Relaxed crystal structures

Pt3Cd (Cmmm), relaxed in r2SCAN:
{"group": "Cmmm", "cell": {"a": 5.767, "b": 7.823, "c": 2.838}, "sites": [["Pt", "2a", 0, 0, 0], ["Pt", "4f", 0.25, 0.25, 0.5], ["Cd", "2b", 0.5, 0, 0]]}

Ba5Pt2Cd (I4/mcm), relaxed in r2SCAN:
{"group": "I4/mcm", "cell": {"a": 8.643, "c": 16.276}, "sites": [["Ba", "4c", 0, 0, 0], ["Ba", "16l", 0.1664, 0.6664, 0.1296], ["Pt", "8h", 0.3691, 0.8691, 0], ["Cd", "4a", 0, 0, 0.25]]}

Ca5Pt2Cd (I4/mcm), relaxed in r2SCAN:
{"group": "I4/mcm", "cell": {"a": 7.818, "c": 14.639}, "sites": [["Ca", "4c", 0, 0, 0], ["Ca", "16l", 0.1674, 0.6674, 0.1314], ["Pt", "8h", 0.3715, 0.8715, 0], ["Cd", "4a", 0, 0, 0.25]]}

Ca12Pt2Cd3 (I4/mmm), relaxed in r2SCAN:
{"group": "I4/mmm", "cell": {"a": 10.111, "c": 10.557}, "sites": [["Ca", "8h", 0.3198, 0.3198, 0], ["Ca", "16n", 0, 0.2509, 0.1961], ["Pt", "4e", 0, 0, 0.3511], ["Cd", "2a", 0, 0, 0], ["Cd", "4c", 0, 0.5, 0]]}

Ca13Pt2Cd2 (Immm), relaxed in r2SCAN:
{"group": "Immm", "cell": {"a": 10.799, "b": 10.41, "c": 10.191}, "sites": [["Ca", "8l", 0, 0.1839, 0.324], ["Ca", "8n", 0.2021, 0.2721, 0], ["Ca", "8m", 0.3, 0, 0.2409], ["Pt", "4f", 0.3589, 0.5, 0], ["Ca", "2a", 0, 0, 0], ["Cd", "2b", 0, 0.5, 0.5], ["Cd", "2d", 0.5, 0, 0.5]]}

Ca6PtCd3 (Immm), relaxed in r2SCAN:
{"group": "Immm", "cell": {"a": 11.729, "b": 11.701, "c": 8.702}, "sites": [["Ca", "8n", 0.2468, 0.2454, 0], ["Ca", "8l", 0, 0.1496, 0.2204], ["Ca", "8m", 0.3234, 0, 0.2346], ["Pt", "4e", 0.1395, 0, 0], ["Cd", "4f", 0.3751, 0.5, 0], ["Cd", "4g", 0, 0.3772, 0], ["Cd", "4h", 0, 0.362, 0.5]]}

Sr3PtCd5 (C2), relaxed in r2SCAN:
{"group": "I2", "cell": {"a": 15.022, "b": 7.917, "c": 8.305, "beta": 89.9}, "sites": [["Sr", "4c", 0.9269, 0.2401, 0.2829], ["Sr", "4c", 0.2458, 0.245, 0.2992], ["Sr", "4c", 0.5789, 0.2663, 0.319], ["Pt", "4c", 0.9188, 0.0505, 0.9138], ["Cd", "4c", 0.2457, 0.0654, 0.9234], ["Cd", "4c", 0.583, 0.0585, 0.9154], ["Cd", "4c", 0.9129, 0.428, 0.9205], ["Cd", "4c", 0.2528, 0.444, 0.9038], ["Cd", "4c", 0.5846, 0.4401, 0.9055]]}

Ba3PtCd5 (C2), relaxed in r2SCAN:
{"group": "I2", "cell": {"a": 15.469, "b": 8.46, "c": 8.483, "beta": 89.77}, "sites": [["Ba", "4c", 0.9424, 0.2165, 0.2472], ["Ba", "4c", 0.2377, 0.241, 0.2996], ["Ba", "4c", 0.5803, 0.2653, 0.3168], ["Pt", "4c", 0.8925, 0.0075, 0.8908], ["Cd", "4c", 0.2511, 0.0667, 0.9135], ["Cd", "4c", 0.5822, 0.0534, 0.9239], ["Cd", "4c", 0.912, 0.4693, 0.9137], ["Cd", "4c", 0.2474, 0.4318, 0.9018], ["Cd", "4c", 0.5872, 0.4156, 0.9225]]}
